Relaxed structures from a DFT study of a vacancy of Si in Si (Fd-3m)

They can include metastable forms and reference structures, such as a clean host or a free molecule. Learned potentials proposed many of the starting structures, and made any amorphous part.

A periodic cell (Si215, charge +1, net moment 1 μB), relaxed in HSE06:
215
Lattice="16.3327 0 0 0 0 16.3327 0 -16.3327 0" pbc="T T T"
Si 0.678 -15.655 0.683
Si 6.125 -15.652 0.681
Si 11.588 -15.658 0.663
Si 3.419 -12.949 0.678
Si 8.851 -12.917 0.677
Si 14.295 -12.929 0.678
Si 0.691 -10.213 0.681
Si 6.127 -10.203 0.682
Si 11.568 -10.206 0.68
Si 3.409 -7.479 0.683
Si 8.846 -7.481 0.681
Si 14.289 -7.484 0.68
Si 0.681 -4.766 0.682
Si 6.133 -4.747 0.688
Si 11.555 -4.745 0.676
Si 3.393 -2.051 0.691
Si 8.849 -1.96 0.679
Si 14.295 -2.045 0.678
Si 10.189 -14.322 2.002
Si 15.652 -14.29 2.041
Si 2.053 -11.58 2.049
Si 7.486 -11.565 2.041
Si 12.918 -11.581 2.034
Si 15.652 -8.851 2.041
Si 4.765 -8.844 2.043
Si 10.207 -8.844 2.039
Si 2.051 -6.116 2.043
Si 7.486 -6.119 2.041
Si 12.921 -6.116 2.039
Si 4.794 -3.365 2.046
Si 10.18 -3.366 2.037
Si 15.652 -3.405 2.041
Si 2.036 -0.682 2.045
Si 12.936 -0.682 2.038
Si 4.782 -14.32 2.081
Si 3.384 -15.658 3.42
Si 8.842 -15.658 3.398
Si 14.294 -15.655 3.399
Si 11.552 -12.95 3.404
Si 0.677 -12.929 3.404
Si 6.122 -12.916 3.406
Si 3.404 -10.205 3.403
Si 8.845 -10.203 3.4
Si 14.281 -10.213 3.402
Si 0.684 -7.484 3.403
Si 6.126 -7.481 3.401
Si 11.564 -7.479 3.4
Si 14.291 -4.767 3.4
Si 3.418 -4.745 3.407
Si 8.84 -4.747 3.395
Si 11.579 -2.051 3.392
Si 0.677 -2.045 3.404
Si 6.125 -1.959 3.404
Si 7.447 -14.322 4.744
Si 7.482 -3.366 4.734
Si 10.184 -0.723 4.739
Si 2.032 -14.285 4.771
Si 12.926 -14.3 4.755
Si 4.757 -11.564 4.77
Si 10.199 -11.577 4.754
Si 15.647 -11.568 4.762
Si 2.041 -8.846 4.764
Si 7.484 -8.844 4.762
Si 12.923 -8.846 4.759
Si 4.766 -6.119 4.762
Si 10.202 -6.114 4.757
Si 15.65 -6.128 4.762
Si 2.04 -3.402 4.765
Si 12.932 -3.409 4.764
Si 4.746 -0.674 4.782
Si 15.651 -0.682 4.764
Si 0.676 -15.654 6.128
Si 6.108 -15.658 6.143
Si 11.55 -15.649 6.105
Si 8.849 -12.95 6.107
Si 3.399 -12.929 6.129
Si 14.286 -12.932 6.122
Si 0.678 -10.208 6.125
Si 6.124 -10.205 6.124
Si 11.564 -10.212 6.119
Si 3.403 -7.484 6.124
Si 8.845 -7.479 6.119
Si 14.288 -7.49 6.123
Si 0.678 -4.767 6.124
Si 11.567 -4.765 6.123
Si 6.121 -4.745 6.11
Si 8.837 -2.051 6.134
Si 3.39 -2.049 6.138
Si 14.29 -2.044 6.122
Si 4.756 -14.285 7.496
Si 10.2 -14.3 7.481
Si 15.648 -14.292 7.485
Si 2.038 -11.568 7.489
Si 7.479 -11.581 7.474
Si 12.926 -11.57 7.481
Si 4.763 -8.846 7.487
Si 10.204 -8.846 7.478
Si 15.65 -8.848 7.485
Si 2.041 -6.126 7.486
Si 7.484 -6.116 7.476
Si 12.928 -6.128 7.484
Si 4.763 -3.402 7.487
Si 10.209 -3.409 7.488
Si 15.651 -3.404 7.486
Si 2.035 -0.679 7.492
Si 7.483 -0.682 7.491
Si 12.917 -0.688 7.473
Si 8.844 -15.655 8.849
Si 14.284 -15.654 8.839
Si 0.679 -12.932 8.848
Si 11.567 -12.932 8.841
Si 3.402 -10.208 8.849
Si 8.846 -10.213 8.836
Si 14.29 -10.21 8.845
Si 0.68 -7.488 8.847
Si 6.125 -7.484 8.844
Si 11.568 -7.49 8.843
Si 3.403 -4.767 8.849
Si 8.845 -4.767 8.846
Si 14.29 -4.767 8.845
Si 0.678 -2.045 8.849
Si 6.123 -2.045 8.85
Si 11.567 -2.044 8.845
Si 3.4 -15.654 8.851
Si 6.123 -12.929 8.85
Si 2.042 -14.292 10.212
Si 7.486 -14.29 10.208
Si 12.93 -14.292 10.203
Si 4.765 -11.568 10.213
Si 10.207 -11.568 10.202
Si 15.652 -11.57 10.208
Si 7.486 -8.851 10.207
Si 2.042 -8.848 10.21
Si 12.93 -8.848 10.205
Si 4.765 -6.128 10.21
Si 10.207 -6.128 10.205
Si 15.652 -6.126 10.208
Si 2.042 -3.404 10.209
Si 7.486 -3.405 10.208
Si 12.931 -3.404 10.206
Si 4.763 -0.682 10.209
Si 10.209 -0.682 10.207
Si 15.652 -0.682 10.208
Si 0.688 -15.654 11.576
Si 6.128 -15.655 11.566
Si 11.572 -15.654 11.564
Si 3.405 -12.932 11.574
Si 8.849 -12.929 11.565
Si 14.293 -12.932 11.567
Si 0.682 -10.21 11.57
Si 6.126 -10.213 11.579
Si 11.57 -10.208 11.566
Si 3.405 -7.489 11.572
Si 8.847 -7.484 11.572
Si 14.292 -7.488 11.568
Si 0.682 -4.767 11.57
Si 6.127 -4.766 11.569
Si 11.569 -4.767 11.566
Si 3.406 -2.044 11.57
Si 8.849 -2.045 11.565
Si 14.294 -2.045 11.566
Si 4.772 -14.299 12.934
Si 10.216 -14.285 12.92
Si 15.657 -14.292 12.93
Si 2.046 -11.57 12.934
Si 7.493 -11.58 12.941
Si 12.934 -11.568 12.926
Si 4.768 -8.846 12.937
Si 10.209 -8.846 12.929
Si 15.655 -8.848 12.93
Si 2.044 -6.128 12.932
Si 7.488 -6.116 12.939
Si 12.931 -6.126 12.929
Si 4.764 -3.408 12.928
Si 10.21 -3.402 12.928
Si 15.654 -3.404 12.93
Si 2.054 -0.688 12.942
Si 7.49 -0.682 12.924
Si 12.937 -0.679 12.923
Si 8.865 -15.658 14.272
Si 14.296 -15.654 14.288
Si 3.422 -15.649 14.31
Si 0.686 -12.932 14.293
Si 6.123 -12.949 14.307
Si 11.574 -12.929 14.287
Si 3.408 -10.211 14.296
Si 8.848 -10.205 14.292
Si 14.294 -10.208 14.29
Si 0.684 -7.49 14.292
Si 6.128 -7.479 14.296
Si 11.569 -7.484 14.291
Si 3.405 -4.765 14.293
Si 14.294 -4.767 14.291
Si 8.852 -4.745 14.305
Si 6.136 -2.051 14.281
Si 0.682 -2.044 14.294
Si 11.583 -2.049 14.278
Si 12.94 -14.285 15.644
Si 10.215 -11.564 15.645
Si 10.227 -0.674 15.633
Si 2.046 -14.299 15.66
Si 7.526 -14.321 15.67
Si 4.773 -11.576 15.661
Si 15.658 -11.568 15.653
Si 2.049 -8.846 15.656
Si 7.488 -8.844 15.653
Si 12.931 -8.846 15.651
Si 4.77 -6.114 15.658
Si 10.206 -6.119 15.654
Si 15.655 -6.128 15.653
Si 2.04 -3.408 15.651
Si 7.491 -3.366 15.681
Si 12.932 -3.402 15.65
Si 4.788 -0.723 15.676
Si 15.653 -0.682 15.651

A periodic cell (Si215, charge -1, net moment 1 μB), relaxed in HSE06:
215
Lattice="16.3327 0 0 0 0 16.3327 0 -16.3327 0" pbc="T T T"
Si 11.642 -15.62 0.648
Si 0.679 -15.649 0.677
Si 8.84 -12.972 0.67
Si 3.396 -12.938 0.676
Si 14.31 -12.911 0.675
Si 0.689 -10.19 0.68
Si 6.131 -10.218 0.68
Si 11.553 -10.214 0.678
Si 3.425 -7.468 0.686
Si 8.838 -7.471 0.689
Si 14.273 -7.478 0.684
Si 0.681 -4.77 0.681
Si 6.131 -4.696 0.72
Si 11.551 -4.727 0.696
Si 3.391 -2.044 0.678
Si 14.303 -2.042 0.68
Si 6.167 -15.82 0.848
Si 8.868 -1.666 1.056
Si 10.213 -14.354 2.004
Si 4.754 -14.334 2.002
Si 15.657 -14.285 2.039
Si 2.043 -11.567 2.036
Si 7.488 -11.599 2.032
Si 12.913 -11.584 2.033
Si 4.777 -8.847 2.041
Si 10.197 -8.847 2.041
Si 15.639 -8.847 2.041
Si 2.043 -6.127 2.046
Si 12.913 -6.11 2.049
Si 15.657 -3.409 2.044
Si 2.034 -0.681 2.041
Si 12.949 -0.681 2.041
Si 7.488 -6.095 2.05
Si 4.754 -3.36 2.08
Si 10.213 -3.34 2.078
Si 8.868 -16.028 3.027
Si 6.167 -1.874 3.234
Si 3.391 -15.65 3.404
Si 14.303 -15.652 3.402
Si 6.131 -12.998 3.363
Si 11.551 -12.967 3.387
Si 0.681 -12.924 3.402
Si 3.425 -10.226 3.397
Si 8.838 -10.223 3.393
Si 14.273 -10.216 3.398
Si 0.689 -7.504 3.403
Si 6.131 -7.476 3.402
Si 11.553 -7.48 3.404
Si 3.396 -4.756 3.407
Si 14.31 -4.783 3.408
Si 8.84 -4.722 3.412
Si 11.642 -2.074 3.434
Si 0.679 -2.045 3.405
Si 7.515 -14.521 4.533
Si 4.791 -11.609 4.745
Si 10.194 -11.604 4.743
Si 7.429 -3.319 4.679
Si 4.754 -0.719 4.721
Si 10.214 -0.718 4.701
Si 2.034 -14.292 4.762
Si 12.928 -14.299 4.756
Si 15.645 -11.569 4.76
Si 2.059 -8.863 4.76
Si 7.487 -8.852 4.758
Si 12.911 -8.854 4.761
Si 4.764 -6.116 4.762
Si 10.194 -6.11 4.762
Si 15.661 -6.148 4.77
Si 2.03 -3.412 4.772
Si 12.978 -3.43 4.791
Si 15.657 -0.683 4.77
Si 8.822 -13.06 5.995
Si 0.681 -15.653 6.131
Si 6.131 -15.692 6.057
Si 11.551 -15.668 6.088
Si 3.41 -12.939 6.115
Si 14.285 -12.934 6.121
Si 0.684 -10.213 6.12
Si 6.13 -10.229 6.11
Si 11.548 -10.228 6.116
Si 3.413 -7.49 6.123
Si 8.842 -7.483 6.122
Si 14.282 -7.498 6.126
Si 0.677 -4.775 6.135
Si 11.571 -4.769 6.13
Si 6.133 -4.728 6.089
Si 8.84 -2.052 6.083
Si 3.396 -2.046 6.117
Si 14.31 -2.047 6.144
Si 4.791 -14.31 7.446
Si 7.496 -11.638 7.416
Si 10.194 -14.311 7.451
Si 15.645 -14.295 7.486
Si 2.048 -11.576 7.479
Si 12.921 -11.574 7.481
Si 4.774 -8.858 7.481
Si 10.199 -8.854 7.481
Si 15.653 -8.852 7.484
Si 2.05 -6.131 7.491
Si 7.477 -6.108 7.469
Si 12.925 -6.132 7.492
Si 4.764 -3.401 7.477
Si 10.194 -3.402 7.47
Si 15.662 -3.409 7.508
Si 2.043 -0.686 7.487
Si 7.488 -0.69 7.456
Si 12.913 -0.689 7.471
Si 3.425 -15.658 8.828
Si 8.838 -15.661 8.831
Si 14.273 -15.656 8.839
Si 0.684 -12.934 8.842
Si 6.13 -12.944 8.826
Si 11.549 -12.939 8.827
Si 3.405 -10.211 8.844
Si 8.836 -10.238 8.817
Si 14.287 -10.212 8.843
Si 0.68 -7.487 8.848
Si 6.128 -7.482 8.842
Si 8.842 -4.762 8.844
Si 6.131 -2.042 8.837
Si 11.553 -2.044 8.841
Si 11.559 -7.491 8.852
Si 3.413 -4.763 8.851
Si 14.282 -4.765 8.859
Si 0.689 -2.042 8.864
Si 2.06 -14.294 10.192
Si 7.487 -14.297 10.203
Si 12.912 -14.294 10.2
Si 4.774 -11.573 10.197
Si 10.199 -11.574 10.201
Si 15.653 -11.571 10.202
Si 2.044 -8.847 10.208
Si 7.488 -8.847 10.208
Si 12.929 -8.847 10.208
Si 4.774 -6.121 10.218
Si 10.199 -6.12 10.215
Si 15.653 -6.123 10.213
Si 2.06 -3.4 10.224
Si 7.487 -3.397 10.212
Si 12.912 -3.4 10.215
Si 4.777 -0.681 10.208
Si 10.197 -0.681 10.208
Si 15.639 -0.681 10.208
Si 0.689 -15.652 11.551
Si 6.131 -15.652 11.579
Si 11.553 -15.65 11.574
Si 3.413 -12.931 11.564
Si 8.842 -12.932 11.571
Si 14.282 -12.929 11.556
Si 0.68 -10.207 11.567
Si 6.128 -10.213 11.573
Si 11.559 -10.203 11.563
Si 3.405 -7.483 11.571
Si 8.836 -7.456 11.598
Si 14.287 -7.482 11.572
Si 0.684 -4.76 11.574
Si 11.549 -4.755 11.588
Si 6.13 -4.75 11.589
Si 3.425 -2.036 11.587
Si 8.838 -2.033 11.584
Si 14.273 -2.038 11.576
Si 4.764 -14.293 12.939
Si 10.194 -14.292 12.945
Si 15.662 -14.285 12.907
Si 2.05 -11.563 12.924
Si 7.477 -11.586 12.946
Si 12.925 -11.562 12.923
Si 4.774 -8.836 12.934
Si 10.199 -8.84 12.934
Si 15.653 -8.842 12.931
Si 2.048 -6.118 12.936
Si 12.921 -6.12 12.934
Si 15.645 -3.399 12.929
Si 2.043 -0.676 12.928
Si 12.913 -0.672 12.945
Si 7.496 -6.056 12.999
Si 4.791 -3.384 12.969
Si 10.194 -3.383 12.964
Si 7.488 -0.671 12.959
Si 3.396 -15.648 14.299
Si 8.84 -15.642 14.333
Si 14.31 -15.647 14.271
Si 6.133 -12.966 14.327
Si 0.677 -12.919 14.28
Si 11.571 -12.925 14.286
Si 3.413 -10.204 14.292
Si 8.842 -10.211 14.293
Si 14.282 -10.196 14.29
Si 0.684 -7.481 14.295
Si 6.13 -7.465 14.305
Si 11.549 -7.466 14.3
Si 3.41 -4.755 14.3
Si 14.285 -4.76 14.294
Si 0.681 -2.041 14.285
Si 11.551 -2.026 14.327
Si 8.822 -4.634 14.42
Si 6.131 -2.002 14.359
Si 2.03 -14.282 15.643
Si 12.978 -14.264 15.624
Si 15.661 -11.546 15.646
Si 15.657 -0.678 15.646
Si 7.429 -14.375 15.736
Si 4.764 -11.578 15.653
Si 10.194 -11.584 15.653
Si 2.059 -8.831 15.655
Si 7.487 -8.842 15.657
Si 12.911 -8.84 15.655
Si 4.791 -6.085 15.67
Si 10.194 -6.09 15.672
Si 15.645 -6.126 15.655
Si 2.034 -3.402 15.653
Si 12.928 -3.395 15.659
Si 4.754 -0.642 15.695
Si 10.213 -0.644 15.715
Si 7.515 -3.173 15.882

A periodic cell (Si215, charge -1, net moment 1 μB), relaxed in HSE06:
215
Lattice="16.3327 0 0 0 0 16.3327 0 -16.3327 0" pbc="T T T"
Si 0.682 -15.664 0.677
Si 6.139 -15.659 0.687
Si 11.591 -15.695 0.704
Si 3.402 -12.922 0.687
Si 8.854 -12.944 0.687
Si 14.294 -12.933 0.69
Si 0.665 -10.171 0.704
Si 6.117 -10.207 0.687
Si 11.573 -10.202 0.677
Si 3.366 -7.47 0.704
Si 8.859 -7.488 0.677
Si 14.255 -7.446 0.667
Si 6.128 -4.767 0.69
Si 11.615 -4.806 0.667
Si 0.641 -4.729 0.667
Si 8.89 -2.064 0.704
Si 14.332 -2.088 0.667
Si 3.397 -2.046 0.677
Si 4.762 -14.299 2.041
Si 10.225 -14.315 2.043
Si 15.655 -14.304 2.044
Si 2.03 -11.551 2.043
Si 7.494 -11.568 2.041
Si 12.933 -11.562 2.044
Si 4.746 -8.836 2.043
Si 10.247 -8.814 2.046
Si 15.615 -8.782 2.043
Si 1.977 -6.088 2.044
Si 7.499 -6.128 2.044
Si 4.757 -3.406 2.044
Si 10.279 -3.446 2.043
Si 12.973 -0.751 2.044
Si 2.009 -0.72 2.046
Si 7.51 -0.698 2.043
Si 13.103 -5.958 2.081
Si 15.488 -3.573 2.079
Si 11.657 -7.404 3.341
Si 0.599 -2.129 3.343
Si 3.389 -15.672 3.39
Si 8.92 -15.725 3.409
Si 14.304 -15.685 3.401
Si 0.678 -12.928 3.4
Si 6.128 -12.933 3.401
Si 11.578 -12.938 3.4
Si 8.867 -10.194 3.39
Si 14.285 -10.181 3.401
Si 3.336 -10.142 3.409
Si 6.123 -7.483 3.4
Si 0.453 -7.259 3.428
Si 3.376 -4.758 3.401
Si 8.88 -4.776 3.401
Si 11.802 -2.275 3.428
Si 6.133 -2.05 3.4
Si 7.519 -14.324 4.749
Si 4.737 -11.542 4.749
Si 1.915 -8.72 4.735
Si 10.341 -0.814 4.735
Si 2.043 -14.297 4.755
Si 12.942 -14.31 4.751
Si 10.213 -11.569 4.755
Si 15.646 -11.557 4.751
Si 7.492 -8.848 4.755
Si 12.923 -8.808 4.753
Si 4.751 -6.119 4.751
Si 10.253 -6.138 4.753
Si 15.28 -5.752 4.782
Si 13.309 -3.781 4.782
Si 2.003 -3.396 4.754
Si 7.504 -3.415 4.751
Si 4.764 -0.686 4.755
Si 15.665 -0.725 4.754
Si 0.683 -15.67 6.107
Si 6.135 -15.66 6.112
Si 11.592 -15.69 6.107
Si 3.401 -12.926 6.113
Si 8.855 -12.94 6.112
Si 14.294 -12.933 6.11
Si 0.663 -10.177 6.107
Si 6.121 -10.206 6.112
Si 11.573 -10.196 6.107
Si 3.371 -7.469 6.107
Si 8.865 -7.488 6.107
Si 14.257 -7.426 6.127
Si 6.128 -4.767 6.11
Si 11.635 -4.804 6.126
Si 0.621 -4.73 6.128
Si 8.885 -2.065 6.107
Si 14.331 -2.107 6.127
Si 3.391 -2.046 6.107
Si 4.772 -14.289 7.472
Si 10.22 -14.314 7.461
Si 15.658 -14.3 7.466
Si 2.036 -11.552 7.462
Si 7.484 -11.578 7.472
Si 12.931 -11.567 7.466
Si 10.206 -8.855 7.484
Si 4.747 -8.841 7.462
Si 15.639 -8.814 7.464
Si 2.009 -6.112 7.465
Si 7.495 -6.13 7.466
Si 4.761 -3.404 7.466
Si 10.247 -3.422 7.464
Si 2.05 -0.678 7.484
Si 7.509 -0.693 7.461
Si 12.949 -0.72 7.464
Si 12.901 -6.16 7.555
Si 15.687 -3.374 7.556
Si 8.855 -15.66 8.834
Si 14.303 -15.67 8.827
Si 3.413 -15.648 8.838
Si 0.681 -12.926 8.825
Si 6.128 -12.933 8.842
Si 11.575 -12.941 8.824
Si 3.401 -10.206 8.834
Si 8.843 -10.218 8.838
Si 14.286 -10.196 8.826
Si 0.676 -7.481 8.842
Si 6.121 -7.486 8.824
Si 3.391 -4.759 8.827
Si 8.865 -4.775 8.826
Si 11.58 -2.052 8.841
Si 6.135 -2.047 8.824
Si 11.544 -7.517 8.89
Si 14.294 -4.767 8.862
Si 0.712 -2.017 8.891
Si 2.046 -14.282 10.195
Si 7.493 -14.298 10.2
Si 12.937 -14.302 10.186
Si 4.763 -11.568 10.2
Si 10.21 -11.585 10.194
Si 15.651 -11.564 10.187
Si 7.477 -8.852 10.195
Si 12.928 -8.869 10.223
Si 2.041 -8.847 10.199
Si 4.759 -6.124 10.187
Si 10.191 -6.133 10.223
Si 15.655 -6.128 10.217
Si 2.064 -3.4 10.223
Si 7.497 -3.41 10.186
Si 12.933 -3.406 10.216
Si 4.779 -0.682 10.195
Si 10.215 -0.687 10.198
Si 15.661 -0.664 10.223
Si 6.133 -15.657 11.566
Si 11.576 -15.655 11.558
Si 0.69 -15.632 11.575
Si 3.404 -12.928 11.566
Si 8.852 -12.939 11.566
Si 14.294 -12.933 11.552
Si 0.68 -10.212 11.558
Si 6.123 -10.21 11.566
Si 11.566 -10.234 11.574
Si 3.407 -7.486 11.558
Si 8.827 -7.495 11.574
Si 14.291 -7.495 11.57
Si 0.69 -4.764 11.57
Si 6.128 -4.767 11.552
Si 11.566 -4.77 11.569
Si 3.429 -2.038 11.575
Si 8.849 -2.048 11.558
Si 14.297 -2.039 11.57
Si 4.768 -14.293 12.925
Si 10.215 -14.299 12.929
Si 15.656 -14.277 12.935
Si 2.041 -11.567 12.93
Si 7.488 -11.574 12.925
Si 12.933 -11.59 12.934
Si 10.2 -8.861 12.922
Si 15.655 -8.856 12.926
Si 4.762 -8.846 12.93
Si 2.051 -6.127 12.926
Si 7.471 -6.128 12.934
Si 12.93 -6.131 12.925
Si 4.785 -3.405 12.935
Si 10.205 -3.406 12.926
Si 15.658 -3.403 12.925
Si 2.056 -0.673 12.923
Si 7.494 -0.688 12.929
Si 12.934 -0.677 12.926
Si 8.857 -15.662 14.294
Si 14.299 -15.653 14.289
Si 3.411 -15.65 14.296
Si 0.681 -12.917 14.305
Si 6.128 -12.933 14.29
Si 11.575 -12.949 14.305
Si 3.399 -10.205 14.294
Si 8.844 -10.217 14.296
Si 14.289 -10.213 14.289
Si 0.683 -7.488 14.28
Si 6.112 -7.486 14.305
Si 11.563 -7.498 14.275
Si 3.408 -4.762 14.289
Si 8.848 -4.772 14.289
Si 14.294 -4.767 14.28
Si 0.693 -2.036 14.276
Si 6.144 -2.048 14.305
Si 11.573 -2.046 14.28
Si 12.928 -8.842 15.641
Si 10.219 -6.133 15.641
Si 15.657 -6.13 15.636
Si 2.037 -3.401 15.642
Si 12.931 -3.404 15.636
Si 15.66 -0.691 15.642
Si 2.043 -14.29 15.659
Si 7.492 -14.297 15.651
Si 12.939 -14.313 15.671
Si 4.764 -11.569 15.651
Si 10.212 -11.577 15.658
Si 15.65 -11.554 15.671
Si 2.035 -8.841 15.656
Si 7.485 -8.849 15.658
Si 4.748 -6.122 15.671
Si 7.507 -3.411 15.67
Si 4.771 -0.685 15.659
Si 10.22 -0.693 15.655
